Relaxed structures from a DFT study of O on Te's site at the perfect screw dislocation in CdTe (F-43m)

They can include metastable forms and reference structures, such as a clean host or a free molecule. Learned potentials proposed many of the starting structures, and made any amorphous part.

The defect in the dipole's cell (Cd288OTe287, charge +2), relaxed in r2SCAN:
576
Lattice="24.4714 -22.6404 2.3182 23.7863 22.6404 -2.3204 0 0 18.5481" pbc="T T T"
Cd 16.931 11.809 -0.902
Cd 33.028 11.854 -0.89
Te 16.942 14.641 -0.905
Cd 30.341 8.066 -0.756
Cd 22.298 7.972 -0.66
Te 22.309 10.808 -0.69
Te 30.351 10.902 -0.713
Te 27.672 7.096 -0.645
Cd 24.976 11.777 -0.632
Cd 19.614 15.496 -0.554
Te 24.975 14.613 -0.505
Cd 27.639 15.588 -0.533
Te 19.559 18.318 -0.299
Te 27.576 18.419 -0.262
Cd 22.205 19.303 -0.202
Te 2.266 -0.481 0.231
Cd 4.921 0.508 0.282
Cd 44.99 0.291 0.352
Te 36.2 -4.137 0.5
Cd 14.452 -3.308 0.487
Te 42.337 -0.743 0.499
Te 10.299 -0.435 0.506
Te 4.89 3.335 0.555
Cd 36.052 -6.992 0.848
Cd 39.819 4.167 0.833
Cd 7.555 4.293 0.753
Te 7.567 7.129 0.803
Te 39.744 7.013 1.004
Cd 38.961 -3.947 1.131
Cd 10.251 8.037 1.07
Cd 12.928 11.845 1.097
Te 37.046 3.45 1.188
Te 12.94 3.256 1.283
Te 15.6 7.039 1.315
Cd 34.35 8.084 1.31
Cd 11.919 -6.966 1.41
Cd 12.918 0.419 1.401
Te 18.28 10.813 1.419
Te 34.361 10.917 1.419
Cd 15.62 4.197 1.523
Cd 18.277 7.976 1.519
Te 9.245 -7.945 1.611
Te 31.681 7.14 1.563
Cd 20.96 11.725 1.628
Cd 28.998 11.828 1.619
Te 11.93 -4.127 1.724
Te 20.985 3.249 1.73
Cd 31.67 4.311 1.669
Te 23.652 7.05 1.666
Cd 26.321 8.02 1.676
Te 26.329 10.857 1.682
Te 20.978 14.556 1.742
Te 29.013 3.331 1.805
Cd 23.654 4.216 1.809
Te 28.995 14.666 1.772
Cd 23.634 15.538 1.827
Te 18.35 -0.564 1.859
Te 34.221 -0.482 1.945
Cd 36.664 0.824 1.883
Cd 6.451 -3.235 1.968
Cd 21.009 0.417 1.989
Te 26.383 -0.484 2.104
Cd 29.032 0.507 2.082
Te 23.573 18.366 2.095
Cd 26.228 19.352 2.085
Te 23.898 -4.267 2.492
Cd 18.523 -3.351 2.526
Cd 26.564 -3.3 2.519
Te 46.493 -0.534 2.609
Te 6.282 -0.445 2.577
Cd 0.892 0.456 2.56
Te 32.059 -4.184 2.655
Cd 23.952 -18.469 2.846
Te 29.355 -7.98 2.848
Cd 23.959 -7.098 2.784
Te 15.869 -4.297 2.813
Cd 34.773 -3.219 2.764
Cd 8.928 0.535 2.83
Te 21.294 -19.486 2.931
Te 21.293 -8.064 2.864
Cd 40.968 0.353 2.851
Cd 43.76 4.156 2.938
Te 23.984 -15.623 2.977
Cd 26.651 -14.635 2.977
Te 26.676 -11.791 2.951
Cd 21.304 -10.902 2.994
Cd 29.349 -10.821 3.021
Cd 32.031 -7.021 2.979
Cd 18.637 -14.69 3.109
Cd 15.924 -7.119 3.118
Te 41.087 3.198 3.143
Te 8.915 3.358 3.08
Te 18.633 -11.851 3.166
Te 34.726 -11.76 3.231
Te 37.416 -7.956 3.217
Cd 38.414 8.011 3.348
Te 38.375 -0.688 3.355
Te 11.59 7.061 3.411
Te 14.257 10.841 3.441
Cd 13.262 -10.81 3.523
Cd 11.589 4.219 3.571
Cd 35.672 4.364 3.568
Te 35.702 7.174 3.62
Cd 14.266 8.002 3.616
Te 13.255 -7.968 3.689
Cd 40.106 -7.057 3.735
Cd 16.94 11.742 3.73
Te 16.951 14.578 3.737
Te 40.007 -4.216 3.813
Te 14.307 -0.655 3.848
Cd 33.026 11.865 3.767
Te 16.953 3.211 3.869
Te 19.622 7.018 3.853
Cd 30.337 8.078 3.893
Te 30.348 10.913 3.933
Cd 7.884 -7.023 3.958
Te 33.036 3.35 3.958
Cd 19.622 4.178 4.029
Te 27.67 7.102 3.999
Cd 22.297 7.967 3.98
Te 22.309 10.803 3.952
Cd 24.976 11.776 4.006
Cd 19.619 15.506 4.043
Cd 16.95 0.362 4.133
Te 25.004 3.291 4.143
Cd 27.668 4.268 4.122
Te 24.976 14.613 4.143
Cd 27.64 15.588 4.11
Cd 10.462 -3.179 4.176
Te 7.816 -4.182 4.253
Cd 42.684 -3.367 4.33
Te 22.372 -0.514 4.341
Cd 32.977 0.519 4.303
Te 19.58 18.331 4.318
Te 30.347 -0.466 4.427
Cd 25.031 0.462 4.401
Te 27.581 18.42 4.387
Cd 22.232 19.307 4.429
Te 27.942 -4.232 4.85
Cd 22.534 -3.327 4.788
Te 2.283 -0.476 4.845
Te 19.877 -4.299 4.86
Cd 30.622 -3.271 4.918
Cd 4.937 0.51 4.911
Cd 45.122 0.398 4.957
Te 25.314 -8.026 5.111
Cd 27.983 -7.063 5.147
Cd 14.451 -3.307 5.127
Te 42.469 -0.59 5.071
Te 10.299 -0.438 5.144
Te 25.34 -19.355 5.153
Cd 28.005 -18.379 5.193
Cd 19.944 -7.126 5.179
Te 36.061 -4.156 5.197
Te 4.892 3.336 5.189
Te 28.012 -15.543 5.298
Cd 22.644 -14.674 5.299
Te 22.654 -11.832 5.309
Cd 25.323 -10.865 5.263
Te 33.387 -7.961 5.322
Te 19.975 -15.641 5.414
Cd 30.684 -14.584 5.427
Te 30.698 -11.744 5.356
Te 17.278 -8.064 5.428
Cd 7.558 4.289 5.388
Te 7.562 7.123 5.438
Cd 17.288 -10.9 5.494
Cd 33.379 -10.805 5.525
Cd 36.071 -7.007 5.505
Cd 39.756 4.213 5.479
Cd 37.125 0.535 5.647
Te 39.745 7.05 5.649
Cd 10.247 8.024 5.706
Cd 12.92 11.804 5.74
Te 14.605 -11.788 5.812
Te 37.056 3.353 5.807
Te 12.94 3.248 5.924
Cd 12.918 0.412 6.041
Te 15.602 7.024 5.96
Cd 34.358 8.08 5.981
Cd 11.92 -6.961 6.052
Te 18.282 10.795 6.066
Te 34.366 10.913 6.068
Cd 38.594 -3.191 6.175
Cd 15.621 4.184 6.163
Te 31.685 7.137 6.2
Cd 18.28 7.958 6.16
Te 9.243 -7.935 6.258
Cd 31.685 4.305 6.276
Te 23.649 7.05 6.309
Cd 26.318 8.024 6.32
Te 26.323 10.861 6.328
Cd 20.955 11.737 6.262
Cd 28.993 11.832 6.266
Te 11.93 -4.124 6.37
Te 20.981 3.256 6.373
Te 29.023 3.331 6.44
Te 20.954 14.572 6.368
Te 28.989 14.669 6.42
Te 18.349 -0.561 6.501
Te 34.48 -0.396 6.537
Cd 23.652 4.215 6.454
Cd 23.617 15.542 6.465
Cd 6.457 -3.235 6.611
Cd 21.008 0.423 6.636
Te 26.378 -0.482 6.743
Cd 29.025 0.506 6.729
Te 23.566 18.371 6.745
Cd 26.224 19.353 6.73
Te 23.888 -4.269 7.122
Cd 26.552 -3.3 7.132
Cd 18.526 -3.349 7.167
Te 46.553 -0.523 7.218
Te 6.285 -0.444 7.213
Cd 0.946 0.468 7.187
Te 31.959 -4.188 7.293
Cd 23.959 -7.098 7.42
Cd 34.606 -3.163 7.388
Cd 41.082 0.347 7.438
Cd 23.993 -18.429 7.487
Te 21.293 -8.06 7.5
Te 29.345 -7.979 7.484
Te 15.872 -4.296 7.452
Cd 8.931 0.534 7.469
Te 21.329 -19.407 7.563
Te 23.995 -15.59 7.615
Cd 26.664 -14.62 7.617
Te 26.674 -11.78 7.59
Cd 21.308 -10.897 7.63
Cd 32.023 -7.026 7.613
Cd 18.643 -14.679 7.747
Cd 29.346 -10.818 7.661
Te 8.916 3.357 7.717
Te 18.636 -11.841 7.802
Cd 15.927 -7.119 7.757
Te 38.45 -0.675 7.794
Te 41.089 3.196 7.753
Te 34.715 -11.775 7.865
Te 37.399 -7.998 7.865
Te 11.588 7.058 8.049
Cd 38.403 8.006 7.997
Te 14.257 10.831 8.087
Cd 13.266 -10.813 8.164
Cd 11.589 4.217 8.21
Cd 35.71 4.257 8.177
Te 13.258 -7.971 8.327
Te 35.719 7.093 8.255
Cd 14.265 7.993 8.259
Cd 40.077 -7.136 8.367
Te 40.093 -4.307 8.408
Cd 16.942 11.727 8.378
Cd 33.03 11.854 8.415
Te 16.94 14.559 8.387
Te 14.302 -0.655 8.491
Te 16.95 3.213 8.514
Te 19.614 7.028 8.507
Cd 30.343 8.066 8.532
Cd 7.879 -7.02 8.606
Te 33.038 3.364 8.585
Te 27.673 7.097 8.637
Cd 22.29 7.977 8.617
Te 22.295 10.814 8.591
Te 30.351 10.903 8.57
Cd 24.963 11.786 8.647
Cd 19.617 4.187 8.672
Cd 19.603 15.504 8.685
Cd 10.45 -3.179 8.823
Cd 16.945 0.364 8.773
Cd 33.055 0.537 8.821
Te 25.012 3.287 8.782
Cd 27.678 4.262 8.757
Te 24.957 14.623 8.786
Cd 27.623 15.596 8.752
Te 7.803 -4.18 8.907
Cd 42.721 -3.362 8.976
Te 22.383 -0.515 8.982
Te 30.408 -0.448 9.036
Te 19.564 18.325 8.983
Cd 25.045 0.457 9.053
Te 27.546 18.426 9.051
Cd 22.216 19.302 9.083
Cd 22.545 -3.328 9.431
Te 19.884 -4.299 9.499
Te 27.886 -4.235 9.486
Cd 30.539 -3.255 9.547
Te 2.295 -0.473 9.49
Te 42.575 -0.583 9.646
Cd 45.216 0.424 9.564
Cd 4.947 0.513 9.551
Te 36.096 -4.135 9.746
Te 25.358 -19.345 9.791
Cd 28.022 -18.371 9.832
Te 25.309 -8.025 9.75
Cd 19.944 -7.127 9.818
Cd 27.981 -7.066 9.786
Cd 14.452 -3.309 9.764
Te 10.292 -0.437 9.791
Te 4.899 3.338 9.829
Cd 19.971 -18.474 9.898
Te 28.019 -15.536 9.937
Cd 22.645 -14.667 9.941
Te 22.651 -11.827 9.949
Cd 25.32 -10.863 9.904
Te 30.699 -11.742 9.993
Te 33.382 -7.964 9.953
Cd 7.562 4.292 10.027
Te 19.976 -15.632 10.055
Cd 30.691 -14.58 10.065
Cd 17.287 -10.905 10.134
Te 17.278 -8.068 10.067
Cd 36.049 -6.96 10.119
Cd 39.773 4.168 10.111
Te 7.564 7.126 10.078
Cd 33.381 -10.806 10.161
Cd 37.027 0.385 10.212
Te 39.74 7.009 10.285
Cd 10.247 8.027 10.344
Te 37.089 3.218 10.42
Cd 12.907 11.812 10.371
Te 14.603 -11.794 10.456
Te 12.938 3.253 10.566
Te 15.599 7.037 10.61
Cd 34.385 8.03 10.607
Cd 11.922 -6.968 10.69
Cd 38.771 -3.315 10.707
Cd 12.912 0.416 10.681
Te 18.261 10.829 10.744
Te 34.373 10.872 10.704
Cd 15.618 4.195 10.806
Te 31.696 7.125 10.838
Cd 18.272 7.989 10.811
Te 9.246 -7.945 10.898
Cd 31.69 4.293 10.911
Te 23.646 7.052 10.941
Cd 20.945 11.74 10.907
Cd 28.992 11.829 10.896
Te 11.932 -4.129 11.004
Te 20.982 3.252 11.006
Cd 26.315 8.023 10.95
Te 26.323 10.86 10.956
Te 20.942 14.575 11.009
Te 28.99 14.666 11.048
Te 18.347 -0.566 11.137
Te 34.428 -0.445 11.134
Te 29.031 3.321 11.08
Cd 23.65 4.218 11.083
Cd 23.601 15.557 11.112
Cd 6.425 -3.232 11.261
Cd 21.005 0.418 11.268
Te 26.425 -0.479 11.383
Cd 29.089 0.492 11.358
Te 23.485 18.379 11.439
Cd 26.154 19.351 11.392
Te 23.898 -4.264 11.771
Cd 18.526 -3.353 11.804
Cd 26.565 -3.295 11.804
Cd 0.954 0.47 11.832
Te 31.888 -4.214 11.893
Cd 34.53 -3.233 11.885
Te 46.562 -0.524 11.862
Te 6.271 -0.44 11.867
Cd 41.185 0.29 12.003
Cd 24.006 -18.417 12.123
Te 21.292 -8.062 12.14
Te 29.338 -7.986 12.124
Cd 23.958 -7.096 12.06
Te 15.872 -4.301 12.089
Cd 8.919 0.538 12.114
Te 21.342 -19.391 12.197
Te 26.675 -11.778 12.229
Cd 32.019 -7.044 12.249
Te 38.609 -0.859 12.17
Cd 43.749 4.15 12.217
Te 24.001 -15.582 12.254
Cd 26.671 -14.616 12.257
Cd 21.301 -10.9 12.271
Cd 29.348 -10.822 12.302
Cd 18.632 -14.691 12.389
Te 18.63 -11.852 12.443
Cd 15.926 -7.125 12.396
Te 41.091 3.144 12.391
Te 8.915 3.364 12.36
Te 34.707 -11.774 12.505
Te 37.372 -7.994 12.485
Cd 38.405 7.976 12.632
Te 11.591 7.074 12.69
Te 14.251 10.871 12.729
Cd 13.262 -10.823 12.807
Cd 11.588 4.23 12.85
Cd 35.726 4.158 12.768
Te 35.735 7.015 12.884
Cd 14.262 8.028 12.902
Te 13.257 -7.98 12.966
Cd 40.061 -7.235 13.048
Cd 33.028 11.853 13.031
Te 40.074 -4.415 13.092
Te 14.303 -0.656 13.126
Te 16.952 3.211 13.149
Te 19.62 7.022 13.136
Cd 16.924 11.787 13.067
Te 16.904 14.63 13.12
Cd 7.878 -7.019 13.236
Te 33.046 3.347 13.229
Cd 30.338 8.066 13.156
Te 22.303 10.812 13.224
Te 30.35 10.902 13.2
Cd 19.62 4.182 13.305
Te 27.67 7.097 13.267
Cd 22.293 7.975 13.253
Cd 24.97 11.782 13.277
Cd 19.594 15.51 13.319
Cd 16.946 0.363 13.409
Te 25.007 3.287 13.412
Cd 27.67 4.263 13.383
Te 24.964 14.617 13.411
Cd 27.63 15.589 13.382
Te 7.81 -4.18 13.532
Cd 10.457 -3.178 13.451
Cd 33.115 0.531 13.465
Cd 42.658 -3.405 13.646
Te 22.383 -0.518 13.612
Te 30.461 -0.459 13.686
Cd 25.043 0.456 13.668
Te 19.384 18.311 13.725
Te 27.567 18.42 13.659
Cd 22.054 19.289 13.773
Te 19.882 -4.304 14.138
Te 27.94 -4.222 14.143
Cd 22.541 -3.33 14.073
Cd 30.619 -3.265 14.233
Te 2.261 -0.473 14.157
Cd 45.212 0.406 14.209
Cd 4.918 0.514 14.202
Te 35.916 -4.128 14.279
Te 42.574 -0.611 14.283
Te 25.362 -19.343 14.429
Te 25.313 -8.021 14.389
Cd 27.983 -7.056 14.425
Cd 14.452 -3.309 14.399
Te 10.294 -0.437 14.425
Cd 28.026 -18.366 14.472
Cd 25.319 -10.86 14.542
Cd 19.941 -7.133 14.457
Cd 38.372 -2.694 14.547
Te 4.899 3.344 14.471
Te 28.027 -15.53 14.577
Cd 22.64 -14.672 14.579
Te 22.65 -11.83 14.586
Te 30.714 -11.731 14.633
Te 33.408 -7.939 14.592
Te 19.973 -15.646 14.692
Cd 30.699 -14.57 14.707
Te 17.275 -8.079 14.706
Cd 7.564 4.313 14.666
Te 7.589 7.152 14.716
Cd 17.281 -10.917 14.774
Cd 33.394 -10.781 14.808
Cd 36.098 -6.961 14.782
Cd 39.828 4.147 14.77
Te 39.747 6.99 14.926
Cd 10.273 8.089 14.978
Cd 12.976 11.976 15.005
Te 14.6 -11.821 15.094
Te 37.091 3.301 15.139
Te 12.939 3.255 15.2
Te 15.602 7.038 15.238
Cd 34.374 8.04 15.192
Cd 11.92 -6.967 15.324
Cd 12.914 0.417 15.316
Te 34.368 10.88 15.322
Cd 15.619 4.196 15.439
Cd 18.28 7.971 15.442
Te 18.286 10.807 15.366
Te 9.246 -7.947 15.525
Cd 31.673 4.299 15.545
Te 31.691 7.128 15.463
Cd 20.961 11.75 15.539
Cd 28.995 11.827 15.529
Te 11.931 -4.129 15.637
Te 20.983 3.25 15.641
Te 23.651 7.049 15.576
Cd 26.318 8.021 15.586
Te 26.325 10.858 15.59
Te 20.947 14.578 15.646
Te 29.019 3.322 15.706
Cd 23.652 4.215 15.719
Te 28.994 14.664 15.68
Cd 23.608 15.537 15.74
Te 18.35 -0.566 15.771
Cd 36.94 0.619 15.815
Cd 6.441 -3.229 15.883
Te 34.353 -0.446 15.894
Cd 21.01 0.417 15.901
Te 26.402 -0.485 16.005
Cd 29.057 0.494 15.957
Te 23.541 18.367 16.008
Cd 26.2 19.35 15.996
Te 23.903 -4.268 16.408
Cd 18.524 -3.353 16.44
Cd 26.57 -3.301 16.438
Te 6.276 -0.44 16.497
Cd 0.875 0.441 16.495
Te 32.007 -4.187 16.59
Cd 34.696 -3.229 16.637
Te 46.467 -0.54 16.558
Cd 41.151 0.2 16.643
Cd 23.958 -7.099 16.699
Te 15.871 -4.301 16.725
Cd 8.921 0.543 16.745
Te 21.335 -19.407 16.834
Cd 23.998 -18.424 16.758
Te 21.292 -8.067 16.778
Te 29.349 -7.976 16.76
Te 23.998 -15.588 16.891
Cd 26.668 -14.616 16.892
Te 26.678 -11.777 16.865
Cd 21.301 -10.906 16.909
Cd 29.35 -10.815 16.935
Cd 32.026 -7.028 16.88
Te 38.697 -1.197 16.887
Cd 43.741 4.115 16.863
Cd 18.637 -14.701 17.028
Cd 15.923 -7.125 17.03
Te 41.089 3.07 17.045
Te 8.917 3.368 16.993
Te 18.631 -11.861 17.082
Te 34.778 -11.702 17.139
Te 37.531 -7.804 17.133
Te 11.594 7.082 17.319
Cd 38.412 7.998 17.259
Te 14.259 10.882 17.343
Cd 13.26 -10.823 17.434
Cd 35.651 4.316 17.416
Cd 11.589 4.237 17.48
Te 35.707 7.133 17.519
Cd 14.265 8.038 17.523
Te 13.255 -7.98 17.599
Cd 40.2 -6.655 17.678
Te 14.306 -0.656 17.76
Te 16.953 3.211 17.782
Te 19.625 7.015 17.771
Cd 7.882 -7.02 17.866
Te 33.012 3.378 17.874
Cd 19.623 4.177 17.941
Cd 16.948 0.362 18.042
Te 25.009 3.287 18.049
Cd 27.673 4.262 18.022
Cd 10.459 -3.175 18.085
Cd 32.943 0.567 18.134
Te 7.814 -4.181 18.161
Te 22.383 -0.517 18.247
O 40.397 -4.611 18.289
Te 30.343 -0.475 18.324
Cd 25.045 0.457 18.303
Cd 42.293 -3.622 18.396
Cd 22.541 -3.328 18.705
Te 19.882 -4.301 18.772
Te 27.943 -4.23 18.778
Cd 30.622 -3.276 18.878
Te 25.314 -8.029 19.026
Te 25.338 -19.365 19.069
Cd 28.003 -18.382 19.108
Cd 19.942 -7.129 19.092
Cd 27.984 -7.063 19.064
Te 28.018 -15.544 19.211
Cd 22.632 -14.688 19.218
Te 22.648 -11.844 19.223
Cd 25.316 -10.869 19.179
Te 33.388 -7.957 19.227
Te 19.966 -15.676 19.331
Cd 30.689 -14.58 19.338
Te 30.71 -11.74 19.264
Te 17.276 -8.07 19.34
Cd 17.284 -10.907 19.408
Cd 33.393 -10.804 19.433
Te 14.602 -11.801 19.726
